Relaxed structures: AuBa on amorphous Al2O3

The learned potential PET-MAD made the oxide and the electrode by melting and quenching. DFT then relaxed the atoms toward forces of 0.1 eV/Å.

A periodic stack of oxide and electrode (Al58Au15Ba15O87), relaxed in r2SCAN:
175
Lattice="10.5 0 0 0 10.5 0 0 0 26.7684" pbc="T T T"
Al 2.975 5.934 0.291
O 6.368 3.575 0.414
O 9.167 4.457 0.398
O 2.865 4.201 0.508
Al 0.442 0.53 0.557
Al 5.838 1.888 0.579
O 6.616 6.062 0.61
O 4.09 1.454 0.689
O 1.798 9.864 0.886
Al 3.639 10.191 0.885
Al 2.774 2.607 0.989
Al 1.224 7.997 1.14
O 1.162 6.179 1.156
Al 5.787 7.604 1.247
Al 7.599 4.761 1.379
O 9.82 8.249 1.417
Al 10.284 5.249 1.561
O 4.163 6.731 1.587
O 5.056 9.404 1.656
O 10.296 1.192 2.087
O 6.278 1.376 2.227
O 8.818 5.997 2.364
O 2.454 2.406 2.738
O 0.356 4.128 2.788
O 6.689 7.673 2.807
O 2.036 8.027 2.808
Al 8.548 8.002 2.805
O 8.126 9.815 2.775
Al 6.339 10.11 2.757
Al 0.677 2.416 3.038
O 7.385 4.076 3.022
Al 3.359 6.805 3.192
Al 9.308 0.518 3.546
Al 6.587 2.572 3.513
O 2.825 5.182 3.62
Al 3.283 3.497 3.966
Al 8.276 5.476 4.057
Al 0.994 8.351 4.175
O 7.902 1.592 4.26
Al 0.945 4.969 4.336
O 10.271 9.643 4.321
O 5.802 9.665 4.349
O 4.964 2.876 4.418
O 0.015 1.735 4.5
O 8.68 7.348 4.479
O 4.253 7.469 4.65
Al 6.1 7.651 4.571
O 0.965 6.68 4.845
O 9.689 4.81 4.97
O 6.694 5.852 4.968
O 1.839 3.522 5.115
O 1.755 8.854 5.673
Al 7.979 1.739 6.039
Al 0.876 2.229 5.984
Al 3.382 8.244 6.085
Al 5.866 9.965 6.074
O 6.816 8.384 6.192
Al 10.481 9.971 6.151
Al 5.021 2.55 6.286
Al 8.415 7.558 6.256
O 6.263 1.202 6.41
O 7.963 3.477 6.476
Al 6.82 4.898 6.523
O 9.05 0.483 6.587
Al 0.983 7.156 6.634
O 1.229 0.645 6.736
O 4.244 9.643 6.727
O 3.472 2.022 6.818
Al 9.573 4.577 6.773
O 9.982 8.308 6.817
O 5.323 4.142 6.946
O 8.195 5.96 7.106
O 0.039 3.127 7.199
O 2.686 7.125 7.254
O 0.313 5.745 7.429
Al 2.894 0.542 7.617
Ba 2.639 4.495 8.093
Ba 9.7 1.375 9.181
Ba 9.601 6.728 9.727
Ba 3.557 8.539 9.91
Au 6.809 8.246 10.514
Au 8.071 3.922 10.609
Au 0.414 3.809 10.906
Au 2.394 5.661 11.179
Au 0.546 9.687 11.204
Ba 2.808 1.708 11.934
Ba 5.537 5.626 11.987
Au 6.452 2.11 12.071
Au 4.547 9.481 13.07
Ba 8.031 9.771 13.134
Ba 1.658 7.837 13.643
Ba 9.095 3.489 13.712
Au 3.282 4.953 14.386
Au 0.425 0.322 14.933
Au 1.827 2.723 15.005
Au 6.251 5.113 14.968
Ba 5.168 2.099 15.12
Au 4.527 7.402 15.184
Au 6.043 9.565 15.915
Au 8.278 0.938 15.971
Au 7.3 3.573 17.025
Ba 7.506 6.972 17.139
Ba 2.746 9.875 17.207
Ba 10.377 3.078 17.477
Ba 3.151 5.61 17.676
Al 5.535 3.196 18.694
Ba 7.118 0.198 19.005
O 3.483 8.155 19.071
O 1.133 5.008 19.484
O 6.566 7.445 19.681
O 1.6 10.127 19.684
O 0.399 2.301 19.867
Al 4.819 7.455 20.035
O 9.416 10.037 20.092
O 5.92 2.304 20.15
O 4.343 5.755 20.192
Al 0.289 0.621 20.325
Al 2.636 8.963 20.525
Al 0.549 6.208 20.635
O 9.483 7.072 20.573
Al 1.146 3.648 20.661
Al 7.627 6.899 20.985
O 1.818 7.365 21.213
Al 9.466 8.755 21.244
O 4.445 8.668 21.306
O 2.698 3.305 21.447
Al 4.003 4.599 21.402
O 7.213 0.583 21.796
Al 6.033 2.065 21.878
O 0.395 4.833 21.871
O 7.221 5.57 21.927
O 7.85 8.411 21.956
O 2.464 9.987 22.112
O 10.309 1.037 22.155
O 4.969 3.535 22.466
O 4.603 1.012 22.571
Al 8.637 1.388 22.705
O 7.582 2.823 22.707
O 10.433 9.022 22.666
Al 4.177 9.681 22.744
Al 2.522 7.041 22.839
Al 3.389 2.296 22.868
O 3.533 5.61 22.851
Al 7.183 9.702 22.904
Al 1.085 0.023 23.103
Al 7.456 4.523 23.247
Al 0.175 5.155 23.577
O 1.905 1.53 23.713
O 0.987 6.721 23.776
O 3.397 8.259 23.758
O 5.754 9.46 23.867
O 8.306 0.093 23.981
Al 4.412 4.686 24.111
O 8.989 4.919 24.122
Al 0.077 8.223 24.229
O 3.419 3.256 24.459
O 6.201 4.683 24.525
O 1.224 9.54 24.719
O 0.691 4.037 24.884
Al 1.839 2.696 25.056
O 9.015 2.323 25.185
O 9.374 7.841 25.349
Al 2.739 8.784 25.285
Al 9.492 3.904 25.521
Al 8.301 0.851 25.574
Al 5.848 9.663 25.644
O 4.242 5.647 25.704
O 4.093 9.688 25.989
O 6.573 0.785 26.122
Al 5.81 5.016 26.223
O 2.337 7.586 26.468
O 9.402 10.407 26.591
O 1.457 1.909 26.659
O 6.917 8.624 26.7
Al 8.794 8.677 26.714

A periodic stack of oxide and electrode (Al58Au15Ba15O87), relaxed in r2SCAN:
175
Lattice="10.5 0 0 0 10.5 0 0 0 27.5579" pbc="T T T"
O 4.822 1.783 0.078
O 7.037 3.414 0.102
O 4.247 4.749 0.07
O 6.023 9.722 0.173
Al 6.003 8.023 0.326
Al 0.98 2.815 0.434
O 0.735 1.042 0.453
Al 5.384 3.456 0.5
O 7.74 7.569 0.691
Al 2.678 4.774 0.932
Al 5.986 0.667 1.04
O 9.942 3.36 1.148
O 0.739 9.011 1.127
Al 8.22 2.824 1.184
O 4.707 7.496 1.338
O 2.493 3.071 1.499
O 7.719 1.121 1.619
Al 0.539 7.325 1.719
O 1.878 6.076 1.843
Al 1.084 0.041 1.927
O 5.182 3.513 2.316
O 9.525 6.368 2.381
Al 9.742 4.584 2.498
Al 7.941 7.219 2.455
O 2.64 0.446 2.611
O 5.065 0.853 2.554
Al 3.69 2.177 2.558
O 8.094 3.91 2.64
Al 8.48 0.132 2.92
O 6.465 6.234 2.894
Al 4.817 7.051 2.987
O 10.28 0.27 3.102
Al 6.49 4.441 3.185
O 7.956 8.897 3.174
O 0.724 4.368 3.439
Al 4.05 10.189 3.42
Al 1.84 5.894 3.676
O 3.674 5.913 3.829
O 1.024 7.464 3.855
O 4.653 8.587 3.924
O 3.119 2.693 4.214
O 8.326 0.781 4.558
Al 1.5 3.296 4.639
Al 10.314 0.379 4.942
O 6.747 4.377 4.907
O 4.061 0.36 5.033
Al 7.991 8.694 5.023
O 7.973 6.999 5.157
O 0.3 2.139 5.313
Al 0.601 8.251 5.436
O 9.603 9.24 5.427
O 1.952 4.993 5.46
Al 3.821 5.547 5.622
O 1.377 9.927 5.563
Al 4.108 2.113 5.698
Al 4.984 8.644 5.752
O 9.477 4.648 5.879
Al 7.885 5.455 5.865
O 6.66 9.566 5.879
Al 7.307 0.902 6.002
O 5.915 2.01 6.125
O 4.885 6.868 6.072
O 4.346 3.966 6.259
Al 2.894 10.405 6.354
Al 6.094 3.768 6.458
Al 9.784 2.97 6.614
Al 0.525 5.342 6.644
O 0.614 7.071 6.738
O 2.97 1.561 6.943
O 8.542 1.772 7.035
O 3.866 9.134 7.016
O 7.02 4.953 7.348
O 0.516 3.824 7.613
Ba 5.624 7.153 8.649
Ba 2.526 2.913 8.985
Ba 8.717 0.917 9.782
Ba 1.053 8.104 9.767
Au 8.452 8.283 10.468
Au 3.619 7.037 11.284
Au 1.255 1.022 11.42
Ba 7.92 4.837 11.484
Au 6.265 7.586 11.979
Ba 4.331 10.3 12.191
Au 6.76 1.935 12.304
Au 10.183 6.921 12.537
Ba 1.824 4.412 12.726
Au 9.64 2.143 12.891
Au 2.015 8.167 13.603
Ba 8.557 9.545 13.714
Au 4.475 2.873 13.822
Au 8.05 6.187 14.33
Ba 4.854 6.79 14.858
Ba 2.115 0.753 15.238
Au 0.154 3.335 15.316
Ba 7.345 2.849 15.428
Au 5.712 10.16 15.398
Au 2.985 4.183 16.008
Ba 0.348 6.631 15.952
Au 9.527 0.58 16.652
Au 7.363 5.995 17.024
Ba 7.629 8.852 18.494
Ba 0.285 3.46 18.59
Ba 5.055 4.895 18.971
O 4.045 7.061 20.189
O 5.742 9.675 20.298
O 2.408 4.521 20.415
O 9.209 2.521 20.464
O 1.22 7.182 20.59
Al 2.637 6.211 20.817
O 6.359 2.173 20.932
Al 9.224 6.133 20.894
Al 4.442 8.64 20.876
O 2.864 9.627 20.944
O 1.226 1.848 20.999
Al 7.836 3.26 21.129
O 7.646 5.07 21.101
O 8.647 7.826 21.095
Al 1.313 8.758 21.224
O 0.075 10.014 21.2
Al 6.517 0.389 21.278
Al 10.001 1.284 21.428
O 8.24 0.226 21.478
O 3.615 2.055 21.489
Al 2.481 0.699 21.637
Al 2.215 3.245 21.552
O 5.116 4.507 21.834
Al 9.078 9.248 21.943
Al 5.086 2.79 22.04
Al 6.622 5.029 22.576
O 2.72 6.233 22.645
O 4.747 8.268 22.585
O 9.917 5.931 22.722
O 5.763 0.302 22.888
O 7.525 3.39 22.951
O 1.121 8.356 22.962
O 10.086 1.917 23.153
Al 1.038 6.611 23.16
O 1.899 0.406 23.291
O 2.084 3.308 23.346
Al 4.202 6.753 23.545
O 6.083 6.27 23.704
O 9.404 9.508 23.692
O 4.978 2.749 23.862
Al 5.153 9.368 23.989
Al 8.72 2.6 24.075
Al 0.697 9.688 24.101
Al 1.225 1.84 24.21
Al 5.967 1.354 24.329
Al 3.467 3.541 24.498
Al 9.516 5.513 24.466
O 6.842 8.901 24.671
O 7.711 1.201 24.764
O 3.904 5.251 24.839
O 0.709 6.034 24.839
O 3.996 8.128 24.845
O 9.33 3.898 25.013
Al 6.862 7.149 25.012
Al 8.311 9.966 25.019
O 4.864 0.28 25.184
O 0.412 0.658 25.306
O 2.755 2.249 25.549
O 8.524 6.748 25.461
O 1.119 8.763 25.597
Al 2.789 8.533 26.089
Al 3.748 0.97 26.38
Al 4.277 6.021 26.395
O 5.8 6.93 26.434
Al 1.144 6.036 26.515
O 9.199 9.415 26.501
O 2.729 6.856 26.768
Al 0.602 10.125 26.79
O 2.775 10.105 26.886
Al 9.017 7.689 26.97
O 1.46 4.422 27.209
O 10.46 6.846 27.533

A periodic stack of oxide and electrode (Al58Au15Ba15O87), relaxed in r2SCAN:
175
Lattice="10.5 0 0 0 10.5 0 0 0 27.0379" pbc="T T T"
Al 3.794 1.161 0.097
O 4.677 2.695 0.12
O 5.783 7.412 0.165
Al 9.372 5.137 0.251
Al 2.119 5.495 0.319
Al 4.536 8.671 0.514
O 5.152 10.326 0.46
Al 6.313 3.074 0.603
O 8.756 3.457 0.564
Al 9.922 9.498 0.557
O 7.245 1.579 0.716
O 8.314 6.326 0.802
O 1.268 9.517 0.793
Al 6.87 10.392 0.814
O 9.9 0.709 0.924
O 0.481 4.958 0.856
O 2.318 7.072 1.178
Al 6.695 6.296 1.273
Al 1.286 0.773 1.398
O 5.881 4.683 1.461
Al 8.92 1.991 1.648
O 3.141 1.152 1.928
O 2.645 4.44 1.872
O 9.636 8.57 2.03
O 0.447 2.395 2.349
O 4.138 8.734 2.276
Al 0.961 4.101 2.369
Al 4.3 4.61 2.352
O 6.923 9.592 2.475
Al 2.969 7.449 2.731
O 6.93 6.977 2.941
Al 8.141 8.318 2.931
O 8.002 1.917 3.118
O 4.247 6.221 3.147
O 0.952 0.013 3.21
Al 5.324 9.56 3.345
Al 3.77 1.799 3.428
Al 0.269 8.905 3.377
O 4.674 3.383 3.576
O 5.21 0.754 3.897
O 0.338 4.646 3.858
O 1.661 7.841 3.887
Al 0.739 1.594 3.981
Al 5.618 6.785 4.141
Al 7.014 1.342 4.395
O 2.341 2.359 4.407
O 9.234 8.417 4.358
O 5.344 8.412 4.678
O 10.007 1.46 5.098
Al 5.326 3.777 5.225
O 6.012 5.453 5.233
O 6.682 2.7 5.54
Al 10.347 4.829 5.491
O 2.481 5.58 5.522
O 7.538 0.157 5.588
Al 2.438 3.816 5.637
Al 1.678 7.11 5.591
O 8.685 4.518 5.967
O 10.476 6.585 5.961
Al 9.256 7.899 6.063
Al 9.161 0.506 6.223
O 4.021 3.472 6.313
O 0.85 3.643 6.458
Al 7.323 5.583 6.468
O 7.782 7.227 6.75
Al 7.886 3.132 6.832
O 1.926 8.318 6.824
O 9.774 9.419 6.783
Ba 5.606 9.33 7.132
O 1.125 0.755 7.411
O 9.037 1.926 7.455
Al 0.459 2.337 7.706
O 6.924 4.388 7.725
Al 0.9 9.537 7.7
Ba 4.704 3.395 8.81
Ba 1.995 6.412 9.096
Ba 7.809 6.617 9.829
Au 0.999 3.191 9.956
Au 0.117 8.741 9.979
Ba 8.71 1.103 10.294
Au 4.564 8.118 10.324
Ba 2.474 0.32 10.858
Au 9.515 4.299 11.596
Au 3.021 3.956 11.702
Au 10.01 7.077 12.014
Ba 2.598 7.041 13.203
Au 7.992 1.444 13.446
Ba 6.855 4.492 13.597
Ba 0.628 2.697 14.003
Au 1.857 10.122 14.267
Au 3.693 3.96 14.394
Au 9.841 5.704 14.4
Ba 9.123 9.026 14.51
Ba 5.008 0.721 14.728
Au 7.992 2.364 16.085
Au 3.331 8.595 16.13
Au 6.16 8.584 16.341
Au 5.391 3.504 16.593
Au 9.975 4.223 16.698
Ba 2.546 5.484 17.153
Ba 7.437 5.782 17.668
Ba 1.081 10.31 18.31
Ba 6.842 0.872 18.841
Al 10.42 3.947 19.092
O 1.142 5.281 19.506
O 0.481 8.007 19.717
O 0.514 2.452 19.913
O 9.335 0.04 20.036
O 3.526 3.835 20.018
O 9.211 4.992 20.11
Al 10.247 6.453 20.246
O 2.564 0.678 20.298
O 6.503 5.492 20.341
O 8.184 2.65 20.447
Al 9.611 1.661 20.685
Al 2.555 2.377 20.766
Al 4.974 4.586 20.815
O 8.659 7.523 20.808
Al 2.306 5.075 20.86
Al 3.93 10.256 21.026
Al 7.722 4.22 21.116
O 3.083 8.525 21.06
Al 1.389 8.219 21.189
Al 9.137 9.22 21.198
O 3.873 5.886 21.414
Al 7.175 6.781 21.487
O 1.151 6.432 21.69
O 6.012 3.513 21.796
O 1.805 3.668 21.854
O 5.892 7.815 22.1
O 3.68 2.107 22.211
Al 4.113 7.537 22.165
O 0.197 9.088 22.174
O 7.818 9.795 22.267
O 9.68 1.524 22.456
O 7.856 5.512 22.564
O 4.29 9.868 22.817
Al 5.313 2.283 22.933
Al 6.094 9.628 22.912
O 6.524 1.037 23.415
Al 2.781 3.288 23.381
O 10.146 4.481 23.36
Al 0.884 5.739 23.35
Al 8.342 0.701 23.465
Al 10.303 2.737 23.616
O 3.357 7.597 23.779
O 2.406 5.024 23.86
O 10.26 7.047 23.869
Al 0.163 8.892 23.976
Al 8.855 5.854 24.052
O 1.449 2.261 24.164
O 4.419 3.217 24.224
O 9.144 9.81 24.401
O 5.693 8.881 24.641
Al 3.785 9.335 24.559
O 1.601 9.739 24.568
O 8.919 2.163 24.673
O 5.103 5.873 24.922
O 7.781 7.168 24.917
Al 3.254 6.173 24.957
Al 1.987 0.874 25.175
O 3.717 0.533 25.333
Al 6.047 7.277 25.316
O 9.051 4.888 25.56
Al 8.605 8.583 25.577
Al 4.859 4.089 25.684
Al 8.301 3.303 25.822
O 1.71 6.575 25.87
O 6.617 3.717 25.991
O 10.279 8.39 26.194
O 3.406 8.538 26.244
O 3.453 4.92 26.381
Al 1.671 8.149 26.747
O 1.937 1.407 26.849
O 8.062 9.434 26.998
